Relaxed structures: Pnma MoO3(100) on Amm2 BaTiO3(010)

3 cells of MoO3(100) on 2 of BaTiO3(010), with [001] along [100]; the film is strained by +2.8% and +1.8% in the plane and −2.1% along its normal. The learned potential PET-MAD placed the film on the substrate, for up to three pairs of terminations. DFT then relaxed up to 6 Å on each side of the interface, with the rest of the substrate held and the rest of the film rigid, and the same atoms of each slab alone.

The interface (14 Ba, 18 Mo, 96 O and 14 Ti atoms), relaxed in r2SCAN+rVV10:
142
Lattice="3.9716 0 0 0 11.3665 0 0 0 53.76" pbc="T T F"
O 1.984 1.417 6.584
O 1.984 7.101 6.584
Ba 0.003 0.006 7.644
Ba 0.003 5.689 7.644
O 3.967 3.015 7.741
O 3.967 8.698 7.741
Ti 1.995 2.628 7.827
Ti 1.995 8.311 7.827
O 1.982 4.432 9.128
O 1.982 10.115 9.128
O 1.986 1.513 9.247
O 1.986 7.196 9.247
O 3.968 0.065 10.577
Ba 0.003 2.854 10.627
Ti 1.992 5.599 10.573
O 3.968 5.748 10.577
Ba 0.003 8.537 10.627
Ti 1.992 11.283 10.573
O 1.986 1.513 12.037
O 1.986 4.354 11.991
O 1.986 7.196 12.037
O 1.986 10.038 11.991
Ba 0 0.007 13.431
Ti 1.986 2.783 13.431
O 0 2.919 13.431
Ba 0 5.691 13.431
Ti 1.986 8.466 13.431
O 0 8.603 13.431
O 1.986 1.513 14.825
O 1.986 7.196 14.825
O 1.986 4.354 14.871
O 1.986 10.038 14.871
O 0 0.078 16.265
Ba 0 2.849 16.265
Ti 1.986 5.625 16.265
O 0 5.761 16.265
Ba 0 8.532 16.265
Ti 1.986 11.308 16.265
O 1.986 1.513 17.705
O 1.986 4.354 17.659
O 1.986 7.196 17.705
O 1.986 10.038 17.659
Ba 0 0.007 19.099
Ti 1.986 2.783 19.099
O 0 2.919 19.099
Ba 0 5.691 19.099
Ti 1.986 8.466 19.099
O 0 8.603 19.099
O 1.989 1.52 20.474
O 1.989 7.204 20.477
O 1.991 4.347 20.573
O 1.991 10.028 20.573
Ba 3.961 2.865 21.903
Ba 3.961 8.549 21.914
O 0.027 0.075 21.956
Ti 1.929 5.614 21.964
O 0.028 5.761 21.955
Ti 1.932 11.291 21.967
O 1.994 1.522 23.279
O 1.994 7.209 23.284
O 1.99 4.452 23.422
O 1.99 10.131 23.425
Ti 1.984 2.675 24.674
O 0 3.023 24.73
Ti 1.982 8.334 24.697
O 0.003 8.701 24.746
Ba 3.965 0.05 24.899
Ba 3.966 5.716 24.923
O 1.977 1.504 25.958
O 1.982 7.131 25.962
O 3.875 0.482 27.736
O 3.865 4.578 27.652
O 3.863 8.507 27.72
Mo 3.649 4.528 29.321
Mo 3.649 0.722 29.375
Mo 3.647 8.325 29.36
O 1.92 0.746 29.539
O 1.923 4.521 29.486
O 1.915 8.305 29.537
O 3.944 2.635 29.78
O 3.941 6.413 29.806
O 3.929 10.204 29.917
O 0.052 0.747 31.614
O 0.042 4.52 31.582
O 0.055 8.301 31.633
O 2.066 2.642 31.911
O 2.067 6.401 31.914
O 2.078 10.209 31.934
Mo 0.339 2.635 32.101
Mo 0.341 6.415 32.101
Mo 0.356 10.202 32.104
O 0.131 2.628 33.759
O 0.131 6.417 33.759
O 0.131 10.206 33.759
O 2.116 0.734 34.33
O 2.116 4.523 34.33
O 2.116 8.312 34.33
Mo 2.317 0.728 35.993
Mo 2.317 4.517 35.993
Mo 2.317 8.306 35.993
O 0.07 0.678 36.186
O 0.07 4.467 36.186
O 0.07 8.255 36.186
O 2.019 2.6 36.48
O 2.019 6.389 36.48
O 2.019 10.178 36.48
O 1.968 0.708 38.269
O 1.968 4.497 38.269
O 1.968 8.286 38.269
O 3.915 2.625 38.569
O 3.915 6.414 38.569
O 3.915 10.203 38.569
Mo 1.669 2.594 38.757
Mo 1.669 6.383 38.757
Mo 1.669 10.172 38.757
O 1.869 2.59 40.421
O 1.869 6.379 40.421
O 1.869 10.168 40.421
O 3.851 0.693 40.997
O 3.851 4.482 40.997
O 3.851 8.271 40.997
Mo 3.649 0.692 42.658
Mo 3.649 4.481 42.658
Mo 3.649 8.27 42.658
O 1.924 0.696 42.85
O 1.924 4.485 42.85
O 1.924 8.274 42.85
O 3.94 2.591 43.141
O 3.94 6.38 43.141
O 3.94 10.168 43.141
O 0.026 0.697 44.935
O 0.026 4.486 44.935
O 0.026 8.275 44.935
O 2.053 2.593 45.249
O 2.053 6.382 45.249
O 2.053 10.171 45.249
Mo 0.322 2.597 45.428
Mo 0.322 6.386 45.428
Mo 0.322 10.175 45.428
O 0.106 2.592 47.08
O 0.106 6.381 47.08
O 0.106 10.17 47.08

The strained slab of Pnma MoO3(100) alone (18 Mo and 54 O atoms), relaxed in r2SCAN+rVV10:
72
Lattice="3.9716 0 0 0 11.3665 0 0 0 33.6" pbc="T T F"
O 3.859 0.746 7.167
O 3.859 4.528 7.167
O 3.86 8.32 7.166
Mo 3.647 0.743 8.819
Mo 3.647 4.532 8.819
Mo 3.647 8.32 8.819
O 1.919 0.743 9.003
O 1.919 4.533 9.003
O 1.918 8.321 8.999
O 3.943 2.637 9.304
O 3.943 6.426 9.305
O 3.943 10.216 9.305
O 0.051 0.744 11.094
O 0.051 4.531 11.093
O 0.051 8.32 11.09
O 2.073 2.637 11.389
O 2.074 6.426 11.389
O 2.074 10.215 11.389
Mo 0.35 2.638 11.575
Mo 0.349 6.427 11.574
Mo 0.349 10.215 11.574
O 0.137 2.637 13.231
O 0.137 6.426 13.231
O 0.137 10.215 13.231
O 2.122 0.743 13.802
O 2.122 4.532 13.802
O 2.122 8.321 13.802
Mo 2.323 0.738 15.466
Mo 2.323 4.526 15.466
Mo 2.323 8.315 15.466
O 0.077 0.687 15.658
O 0.077 4.476 15.658
O 0.077 8.265 15.658
O 2.026 2.609 15.953
O 2.026 6.398 15.953
O 2.026 10.187 15.953
O 1.974 0.717 17.741
O 1.974 4.506 17.741
O 1.974 8.295 17.741
O 3.921 2.635 18.041
O 3.921 6.423 18.041
O 3.921 10.212 18.041
Mo 1.675 2.603 18.229
Mo 1.675 6.392 18.229
Mo 1.675 10.181 18.229
O 1.876 2.599 19.893
O 1.876 6.388 19.893
O 1.876 10.177 19.893
O 3.858 0.703 20.469
O 3.858 4.492 20.469
O 3.858 8.28 20.469
Mo 3.655 0.701 22.13
Mo 3.655 4.49 22.13
Mo 3.655 8.279 22.13
O 1.93 0.705 22.323
O 1.93 4.494 22.323
O 1.93 8.283 22.323
O 3.946 2.6 22.613
O 3.946 6.389 22.613
O 3.946 10.178 22.613
O 0.032 0.706 24.407
O 0.032 4.495 24.407
O 0.032 8.284 24.407
O 2.059 2.603 24.721
O 2.059 6.391 24.721
O 2.059 10.18 24.721
Mo 0.329 2.607 24.9
Mo 0.329 6.395 24.9
Mo 0.329 10.184 24.9
O 0.112 2.601 26.552
O 0.112 6.39 26.552
O 0.112 10.179 26.552
